Relaxed structures: I4/mmm TiAl3(101) on Fm-3m HfO2(111)

5 cells of TiAl3(101) on 8 of HfO2(111), with [1-3-1] along [10-1]; the film is strained by +2.2% and −3.6% in the plane and +0.6% along its normal. The learned potential PET-MAD placed the film on the substrate, for up to three pairs of terminations. DFT then relaxed up to 6 Å on each side of the interface, with the rest of the substrate held and the rest of the film rigid, and the same atoms of each slab alone.

The interface (60 Al, 56 Hf, 112 O and 20 Ti atoms), relaxed in r2SCAN+rVV10:
248
Lattice="7.1247 0 0 0 12.3404 0 0 0 48" pbc="T T F"
O 0.002 2.056 7.224
O 3.564 2.056 7.224
O 1.783 5.141 7.224
O 5.345 5.141 7.224
O 0.002 8.227 7.224
O 3.564 8.227 7.224
O 1.783 11.312 7.224
O 5.345 11.312 7.224
Hf 1.778 3.079 8.022
Hf 5.341 3.079 8.022
Hf 3.559 6.164 8.022
Hf 7.122 6.164 8.022
Hf 1.778 9.249 8.022
Hf 5.341 9.249 8.022
Hf 3.559 12.335 8.022
Hf 7.122 12.335 8.022
O 1.782 1.027 8.755
O 5.345 1.027 8.755
O 0.001 4.112 8.755
O 3.563 4.112 8.755
O 1.782 7.197 8.755
O 5.345 7.197 8.755
O 0.001 10.282 8.755
O 3.563 10.282 8.755
O 1.781 3.083 10.156
O 5.344 3.083 10.156
O 0 6.168 10.156
O 3.562 6.168 10.156
O 1.781 9.254 10.156
O 5.344 9.254 10.156
O 0 12.339 10.156
O 3.562 12.339 10.156
Hf 1.775 1.026 10.898
Hf 5.337 1.026 10.898
Hf 3.556 4.111 10.898
Hf 7.118 4.111 10.898
Hf 1.775 7.197 10.898
Hf 5.337 7.197 10.898
Hf 3.556 10.282 10.898
Hf 7.118 10.282 10.898
O 0 2.055 11.626
O 3.562 2.055 11.626
O 1.781 5.14 11.626
O 5.343 5.14 11.626
O 0 8.225 11.626
O 3.562 8.225 11.626
O 1.781 11.31 11.626
O 5.343 11.31 11.626
O 1.781 1.028 13.093
O 5.343 1.028 13.093
O 0 4.114 13.093
O 3.562 4.114 13.093
O 1.781 7.199 13.093
O 5.343 7.199 13.093
O 0 10.284 13.093
O 3.562 10.284 13.093
Hf 0 2.057 13.82
Hf 3.562 2.057 13.82
Hf 1.781 5.142 13.82
Hf 5.343 5.142 13.82
Hf 0 8.227 13.82
Hf 3.562 8.227 13.82
Hf 1.781 11.312 13.82
Hf 5.343 11.312 13.82
O 0 0 14.548
O 3.562 0 14.548
O 1.781 3.085 14.548
O 5.343 3.085 14.548
O 0 6.17 14.548
O 3.562 6.17 14.548
O 1.781 9.255 14.548
O 5.343 9.255 14.548
O 0 2.057 16.002
O 3.562 2.057 16.002
O 1.781 5.142 16.002
O 5.343 5.142 16.002
O 0 8.227 16.002
O 3.562 8.227 16.002
O 1.781 11.312 16.002
O 5.343 11.312 16.002
Hf 0 0 16.729
Hf 3.562 0 16.729
Hf 1.781 3.085 16.729
Hf 5.343 3.085 16.729
Hf 0 6.17 16.729
Hf 3.562 6.17 16.729
Hf 1.781 9.255 16.729
Hf 5.343 9.255 16.729
O 1.781 1.028 17.456
O 5.343 1.028 17.456
O 0 4.114 17.456
O 3.562 4.114 17.456
O 1.781 7.199 17.456
O 5.343 7.199 17.456
O 0 10.284 17.456
O 3.562 10.284 17.456
O 0 0 18.911
O 3.562 0 18.911
O 1.781 3.085 18.911
O 5.343 3.085 18.911
O 0 6.17 18.911
O 3.562 6.17 18.911
O 1.781 9.255 18.911
O 5.343 9.255 18.911
Hf 1.781 1.028 19.638
Hf 5.343 1.028 19.638
Hf 0 4.114 19.638
Hf 3.562 4.114 19.638
Hf 1.781 7.199 19.638
Hf 5.343 7.199 19.638
Hf 0 10.284 19.638
Hf 3.562 10.284 19.638
O 0 2.057 20.365
O 3.562 2.057 20.365
O 1.781 5.142 20.365
O 5.343 5.142 20.365
O 0 8.227 20.365
O 3.562 8.227 20.365
O 1.781 11.312 20.365
O 5.343 11.312 20.365
O 5.369 1.122 21.766
O 6.97 4.061 21.783
O 1.75 7.322 21.785
O 0.021 10.231 21.793
O 3.707 4.059 21.852
O 5.3 7.321 21.95
O 3.547 10.302 21.93
O 1.985 0.83 21.986
Hf 1.738 5.011 22.499
Hf 5.385 11.396 22.505
Hf 3.592 2.054 22.623
Hf 5.353 5.171 22.551
Hf 0.022 8.207 22.593
Hf 3.449 8.19 22.551
Hf 1.667 11.224 22.559
Hf 0.004 2.018 22.696
O 1.745 3.054 22.919
O 0.095 6.062 23.162
O 3.37 6.144 23.193
O 1.716 9.232 23.44
O 7.102 12.271 23.351
O 5.442 3.081 23.505
O 4.181 0.213 23.689
O 5.506 9.962 23.8
O 6.525 7.888 24.464
O 3.876 8.196 24.637
O 1.663 4.931 24.728
O 5.21 5.394 24.733
O 2.113 11.497 24.707
O 3.32 2.288 24.764
O 0.294 1.928 24.888
Hf 0.009 6.195 25.392
Hf 3.273 6.2 25.357
Hf 5.029 3.39 25.505
Hf 2.305 9.368 25.498
O 1.661 7.4 25.584
Hf 0.511 0.03 25.724
Hf 3.766 0.175 25.653
Hf 5.578 9.184 25.711
Hf 1.659 3.198 25.872
O 0.344 9.997 26.009
O 5.692 12.08 26.071
O 3.916 10.426 26.174
O 6.806 4.077 26.295
O 3.484 4.364 26.385
O 2.124 1.113 26.718
O 6.142 7.371 26.833
O 4.638 1.992 26.974
Al 4.302 7.26 27.811
Al 1.078 9.974 27.851
Al 5.909 11.931 27.944
Al 0.157 4.599 28.024
Al 3.041 2.05 28.108
Ti 2.768 4.856 28.4
Ti 3.83 9.958 28.371
Ti 1.241 0.116 28.714
Ti 5.623 2.296 28.738
Ti 6.899 7.327 28.657
Al 5.276 5.258 29.539
Al 2.304 7.804 29.458
Al 3.895 0.207 29.647
Al 1.037 2.769 29.623
Al 6.52 10.101 29.668
Al 3.698 3.166 30.447
Al 0.855 5.565 30.443
Al 4.92 8.023 30.36
Al 2.133 10.496 30.437
Al 6.493 0.593 30.547
Al 3.371 5.879 31.291
Al 0.484 8.283 31.328
Al 1.961 0.911 31.36
Al 6.246 3.394 31.362
Al 4.723 10.75 31.402
Ti 4.543 1.224 32.21
Ti 1.716 3.692 32.202
Ti 5.963 6.165 32.157
Ti 3.079 8.629 32.206
Ti 0.242 11.069 32.222
Al 0.022 1.543 33.109
Al 4.296 4.021 33.095
Al 1.439 6.46 33.085
Al 5.701 8.91 33.083
Al 2.84 11.408 33.111
Al 2.623 1.843 33.972
Al 6.898 4.311 33.972
Al 4.048 6.78 33.972
Al 1.198 9.248 33.972
Al 5.473 11.716 33.972
Al 5.242 2.145 34.848
Al 2.392 4.613 34.848
Al 6.666 7.081 34.848
Al 3.816 9.549 34.848
Al 0.967 12.017 34.848
Ti 0.722 2.459 35.724
Ti 4.997 4.927 35.724
Ti 2.147 7.395 35.724
Ti 6.422 9.863 35.724
Ti 3.572 12.331 35.724
Al 6.172 0.308 36.59
Al 3.322 2.776 36.59
Al 0.472 5.244 36.59
Al 4.747 7.712 36.59
Al 1.897 10.18 36.59
Al 1.661 0.607 37.46
Al 5.935 3.075 37.46
Al 3.086 5.543 37.46
Al 0.236 8.011 37.46
Al 4.511 10.479 37.46
Al 4.268 0.906 38.314
Al 1.419 3.374 38.314
Al 5.693 5.842 38.314
Al 2.843 8.31 38.314
Al 7.118 10.778 38.314
Ti 6.884 1.225 39.223
Ti 4.034 3.693 39.223
Ti 1.184 6.161 39.223
Ti 5.459 8.629 39.223
Ti 2.609 11.097 39.223
Al 2.286 1.481 40.087
Al 6.561 3.949 40.087
Al 3.711 6.417 40.087
Al 0.861 8.886 40.087
Al 5.136 11.354 40.087
Al 4.784 1.581 40.827
Al 1.934 4.049 40.827
Al 6.209 6.517 40.827
Al 3.359 8.985 40.827
Al 0.509 11.453 40.827

The strained slab of I4/mmm TiAl3(101) alone (60 Al and 20 Ti atoms), relaxed in r2SCAN+rVV10:
80
Lattice="7.1247 0 0 0 12.3404 0 0 0 25.92" pbc="T T F"
Al 2.904 2.227 6.448
Al 0.053 4.696 6.448
Al 4.329 7.163 6.448
Al 1.478 9.632 6.448
Al 5.753 12.1 6.448
Ti 5.503 2.461 7.227
Ti 2.652 4.929 7.227
Ti 6.927 7.397 7.227
Ti 4.077 9.865 7.227
Ti 1.228 12.333 7.227
Al 3.822 0.347 8.126
Al 0.972 2.815 8.126
Al 5.247 5.283 8.126
Al 2.397 7.751 8.126
Al 6.672 10.22 8.126
Al 6.449 0.644 9.017
Al 3.599 3.112 9.017
Al 0.749 5.58 9.017
Al 5.024 8.048 9.017
Al 2.174 10.517 9.017
Al 1.933 0.95 9.903
Al 6.207 3.418 9.903
Al 3.357 5.886 9.903
Al 0.508 8.354 9.903
Al 4.782 10.822 9.903
Ti 4.542 1.267 10.794
Ti 1.692 3.735 10.794
Ti 5.967 6.204 10.794
Ti 3.117 8.672 10.794
Ti 0.267 11.14 10.794
Al 0.02 1.586 11.672
Al 4.295 4.054 11.672
Al 1.445 6.522 11.672
Al 5.72 8.99 11.672
Al 2.87 11.458 11.672
Al 2.629 1.893 12.555
Al 6.904 4.361 12.555
Al 4.054 6.829 12.555
Al 1.204 9.297 12.555
Al 5.479 11.765 12.555
Al 5.247 2.195 13.431
Al 2.397 4.663 13.431
Al 6.672 7.131 13.431
Al 3.822 9.599 13.431
Al 0.972 12.067 13.431
Ti 3.578 0.04 14.308
Ti 0.728 2.509 14.308
Ti 5.003 4.977 14.308
Ti 2.153 7.445 14.308
Ti 6.428 9.913 14.308
Al 6.178 0.358 15.173
Al 3.328 2.826 15.173
Al 0.478 5.294 15.173
Al 4.753 7.762 15.173
Al 1.903 10.23 15.173
Al 1.667 0.657 16.043
Al 5.941 3.125 16.043
Al 3.091 5.593 16.043
Al 0.241 8.061 16.043
Al 4.516 10.529 16.043
Al 4.274 0.955 16.898
Al 1.424 3.423 16.898
Al 5.699 5.891 16.898
Al 2.849 8.36 16.898
Al 7.124 10.828 16.898
Ti 6.889 1.275 17.806
Ti 4.04 3.743 17.806
Ti 1.19 6.211 17.806
Ti 5.465 8.679 17.806
Ti 2.615 11.147 17.806
Al 2.292 1.531 18.671
Al 6.567 3.999 18.671
Al 3.717 6.467 18.671
Al 0.867 8.935 18.671
Al 5.142 11.403 18.671
Al 4.79 1.63 19.41
Al 1.94 4.098 19.41
Al 6.215 6.566 19.41
Al 3.365 9.035 19.41
Al 0.515 11.503 19.41

The interface (60 Al, 56 Hf, 112 O and 20 Ti atoms), relaxed in r2SCAN+rVV10:
248
Lattice="7.1247 0 0 0 12.3404 0 0 0 48" pbc="T T F"
O 0.002 2.056 6.843
O 3.564 2.056 6.843
O 1.783 5.141 6.843
O 5.345 5.141 6.843
O 0.002 8.227 6.843
O 3.564 8.227 6.843
O 1.783 11.312 6.843
O 5.345 11.312 6.843
Hf 1.778 3.079 7.641
Hf 5.341 3.079 7.641
Hf 3.559 6.164 7.641
Hf 7.122 6.164 7.641
Hf 1.778 9.249 7.641
Hf 5.341 9.249 7.641
Hf 3.559 12.335 7.641
Hf 7.122 12.335 7.641
O 1.782 1.027 8.374
O 5.345 1.027 8.374
O 0.001 4.112 8.374
O 3.563 4.112 8.374
O 1.782 7.197 8.374
O 5.345 7.197 8.374
O 0.001 10.282 8.374
O 3.563 10.282 8.374
O 1.781 3.083 9.775
O 5.344 3.083 9.775
O 0 6.168 9.775
O 3.562 6.168 9.775
O 1.781 9.254 9.775
O 5.344 9.254 9.775
O 0 12.339 9.775
O 3.562 12.339 9.775
Hf 1.775 1.026 10.517
Hf 5.337 1.026 10.517
Hf 3.556 4.111 10.517
Hf 7.118 4.111 10.517
Hf 1.775 7.197 10.517
Hf 5.337 7.197 10.517
Hf 3.556 10.282 10.517
Hf 7.118 10.282 10.517
O 0 2.055 11.245
O 3.562 2.055 11.245
O 1.781 5.14 11.245
O 5.343 5.14 11.245
O 0 8.225 11.245
O 3.562 8.225 11.245
O 1.781 11.31 11.245
O 5.343 11.31 11.245
O 1.781 1.028 12.712
O 5.343 1.028 12.712
O 0 4.114 12.712
O 3.562 4.114 12.712
O 1.781 7.199 12.712
O 5.343 7.199 12.712
O 0 10.284 12.712
O 3.562 10.284 12.712
Hf 0 2.057 13.44
Hf 3.562 2.057 13.44
Hf 1.781 5.142 13.44
Hf 5.343 5.142 13.44
Hf 0 8.227 13.44
Hf 3.562 8.227 13.44
Hf 1.781 11.312 13.44
Hf 5.343 11.312 13.44
O 0 0 14.167
O 3.562 0 14.167
O 1.781 3.085 14.167
O 5.343 3.085 14.167
O 0 6.17 14.167
O 3.562 6.17 14.167
O 1.781 9.255 14.167
O 5.343 9.255 14.167
O 0 2.057 15.621
O 3.562 2.057 15.621
O 1.781 5.142 15.621
O 5.343 5.142 15.621
O 0 8.227 15.621
O 3.562 8.227 15.621
O 1.781 11.312 15.621
O 5.343 11.312 15.621
Hf 0 0 16.348
Hf 3.562 0 16.348
Hf 1.781 3.085 16.348
Hf 5.343 3.085 16.348
Hf 0 6.17 16.348
Hf 3.562 6.17 16.348
Hf 1.781 9.255 16.348
Hf 5.343 9.255 16.348
O 1.781 1.028 17.075
O 5.343 1.028 17.075
O 0 4.114 17.075
O 3.562 4.114 17.075
O 1.781 7.199 17.075
O 5.343 7.199 17.075
O 0 10.284 17.075
O 3.562 10.284 17.075
O 0 0 18.53
O 3.562 0 18.53
O 1.781 3.085 18.53
O 5.343 3.085 18.53
O 0 6.17 18.53
O 3.562 6.17 18.53
O 1.781 9.255 18.53
O 5.343 9.255 18.53
Hf 1.781 1.028 19.257
Hf 5.343 1.028 19.257
Hf 0 4.114 19.257
Hf 3.562 4.114 19.257
Hf 1.781 7.199 19.257
Hf 5.343 7.199 19.257
Hf 0 10.284 19.257
Hf 3.562 10.284 19.257
O 0 2.057 19.984
O 3.562 2.057 19.984
O 1.781 5.142 19.984
O 5.343 5.142 19.984
O 0 8.227 19.984
O 3.562 8.227 19.984
O 1.781 11.312 19.984
O 5.343 11.312 19.984
O 3.593 4.132 21.415
O 7.1 10.236 21.352
O 5.394 1.06 21.507
O 1.743 1.163 21.515
O 7.083 4.035 21.463
O 5.277 7.179 21.498
O 1.816 7.261 21.451
O 3.614 10.206 21.471
Hf 1.754 5.188 22.113
Hf 5.406 11.274 22.131
Hf 7.077 2.069 22.163
Hf 0.023 8.189 22.21
Hf 3.578 8.226 22.17
Hf 1.821 11.325 22.169
Hf 3.51 2.09 22.263
Hf 5.303 5.138 22.257
O 3.563 12.33 22.776
O 7.118 6.078 22.858
O 1.662 9.377 22.923
O 0.079 12.144 22.915
O 3.436 6.188 23.023
O 5.495 9.203 22.99
O 5.272 3.094 23.079
O 1.925 3.421 23.106
O 0.277 1.902 24.134
O 5.303 11.336 24.209
O 3.504 8.436 24.275
O 3.346 1.876 24.388
O 5.109 5.182 24.532
O 0.232 8.012 24.466
O 2.002 11.373 24.548
Hf 0.04 0.038 25.046
O 1.785 5.359 25.033
Hf 3.777 12.284 25.048
Hf 1.679 9.31 25.06
Hf 5.464 9.273 25.102
Hf 5.186 3.029 25.191
Hf 1.68 3.119 25.199
Hf 3.505 6.508 25.175
Hf 6.889 5.982 25.362
O 5.454 1.059 25.69
O 6.955 3.887 25.655
O 7.121 10.324 25.678
O 5.283 7.384 25.779
O 3.514 3.567 26.224
O 4.212 10.517 26.239
O 1.282 1.188 26.25
O 2.297 7.859 26.343
Al 0.864 1.091 28.036
Al 4.715 10.797 28.02
Al 3.524 3.495 28.07
Al 6.431 6.009 28.111
Al 2.235 8.124 28.148
Al 0.312 10.648 28.846
Al 6.102 3.261 28.91
Al 3.312 0.779 28.95
Al 1.821 5.618 28.966
Al 4.754 8.198 28.992
Ti 5.85 0.478 29.688
Ti 1.564 2.947 29.831
Ti 4.389 5.442 29.789
Ti 2.885 10.281 29.822
Ti 0.151 7.916 29.861
Al 1.304 0.145 30.638
Al 4.175 2.625 30.687
Al 6.994 5.097 30.675
Al 2.744 7.538 30.735
Al 5.567 10.053 30.681
Al 6.766 2.3 31.533
Al 3.933 12.191 31.517
Al 2.505 4.788 31.564
Al 5.353 7.257 31.579
Al 1.052 9.729 31.58
Al 2.266 1.997 32.425
Al 5.112 4.473 32.442
Al 0.835 6.935 32.446
Al 3.688 9.413 32.443
Al 6.534 11.891 32.431
Ti 4.873 1.684 33.317
Ti 0.596 4.145 33.308
Ti 3.448 6.62 33.335
Ti 6.297 9.1 33.329
Ti 2.023 11.561 33.301
Al 0.35 1.364 34.198
Al 3.2 3.832 34.198
Al 6.05 6.3 34.198
Al 1.775 8.768 34.198
Al 4.625 11.236 34.198
Al 2.973 1.058 35.081
Al 5.823 3.526 35.081
Al 1.548 5.994 35.081
Al 4.398 8.462 35.081
Al 0.123 10.93 35.081
Al 5.591 0.756 35.957
Al 1.316 3.224 35.957
Al 4.166 5.692 35.957
Al 7.016 8.16 35.957
Al 2.741 10.628 35.957
Ti 1.065 0.439 36.817
Ti 3.915 2.907 36.817
Ti 6.764 5.375 36.817
Ti 2.49 7.843 36.817
Ti 5.34 10.311 36.817
Al 3.666 0.117 37.701
Al 6.516 2.585 37.701
Al 2.241 5.053 37.701
Al 5.091 7.521 37.701
Al 0.817 9.99 37.701
Al 2.014 2.276 38.563
Al 4.864 4.744 38.563
Al 0.589 7.212 38.563
Al 3.439 9.68 38.563
Al 6.289 12.148 38.563
Al 4.642 1.969 39.476
Al 0.368 4.437 39.476
Al 3.217 6.905 39.476
Al 6.067 9.373 39.476
Al 1.793 11.841 39.476
Ti 0.1 1.647 40.333
Ti 2.95 4.115 40.333
Ti 5.8 6.583 40.333
Ti 1.525 9.051 40.333
Ti 4.375 11.519 40.333
Al 2.686 1.42 41.134
Al 5.536 3.888 41.134
Al 1.261 6.356 41.134
Al 4.111 8.824 41.134
Al 6.961 11.293 41.134

The strained slab of I4/mmm TiAl3(101) alone (60 Al and 20 Ti atoms), relaxed in r2SCAN+rVV10:
80
Lattice="7.1247 0 0 0 12.3404 0 0 0 25.92" pbc="T T F"
Al 0.85 0.699 6.468
Al 3.703 3.161 6.468
Al 6.551 5.633 6.468
Al 2.277 8.101 6.468
Al 5.128 10.566 6.468
Al 3.334 0.611 7.198
Al 6.187 3.081 7.197
Al 1.91 5.549 7.198
Al 4.761 8.015 7.198
Al 0.487 10.486 7.197
Ti 5.871 0.352 8.066
Ti 1.597 2.821 8.067
Ti 4.446 5.288 8.066
Ti 0.172 7.757 8.066
Ti 3.022 10.224 8.067
Al 1.36 0.031 8.998
Al 4.21 2.499 8.998
Al 7.06 4.967 8.998
Al 2.785 7.435 8.998
Al 5.635 9.903 8.998
Al 6.829 2.189 9.84
Al 2.554 4.658 9.84
Al 5.404 7.125 9.84
Al 1.129 9.594 9.84
Al 3.979 12.062 9.84
Al 2.304 1.9 10.725
Al 5.154 4.368 10.725
Al 0.879 6.836 10.725
Al 3.729 9.304 10.725
Al 6.579 11.772 10.725
Ti 4.911 1.58 11.602
Ti 0.636 4.048 11.602
Ti 3.486 6.516 11.602
Ti 6.336 8.985 11.602
Ti 2.061 11.453 11.602
Al 0.384 1.262 12.48
Al 3.234 3.73 12.48
Al 6.084 6.198 12.48
Al 1.809 8.666 12.48
Al 4.659 11.134 12.48
Al 3.007 0.956 13.362
Al 5.857 3.424 13.362
Al 1.582 5.892 13.362
Al 4.432 8.36 13.362
Al 0.157 10.828 13.362
Al 5.625 0.654 14.239
Al 1.35 3.122 14.239
Al 4.2 5.59 14.239
Al 7.05 8.058 14.239
Al 2.775 10.526 14.239
Ti 1.099 0.337 15.098
Ti 3.949 2.805 15.098
Ti 6.798 5.273 15.098
Ti 2.524 7.741 15.098
Ti 5.373 10.209 15.098
Al 3.7 0.015 15.982
Al 6.55 2.483 15.982
Al 2.275 4.952 15.982
Al 5.125 7.42 15.982
Al 0.851 9.888 15.982
Al 2.048 2.174 16.845
Al 4.898 4.642 16.845
Al 0.623 7.11 16.845
Al 3.473 9.579 16.845
Al 6.323 12.046 16.845
Al 4.676 1.867 17.758
Al 0.402 4.335 17.758
Al 3.251 6.803 17.758
Al 6.101 9.271 17.758
Al 1.827 11.739 17.758
Ti 0.134 1.545 18.615
Ti 2.984 4.013 18.615
Ti 5.834 6.481 18.615
Ti 1.559 8.949 18.615
Ti 4.409 11.417 18.615
Al 2.72 1.318 19.416
Al 5.57 3.786 19.416
Al 1.295 6.254 19.416
Al 4.145 8.723 19.416
Al 6.995 11.191 19.416
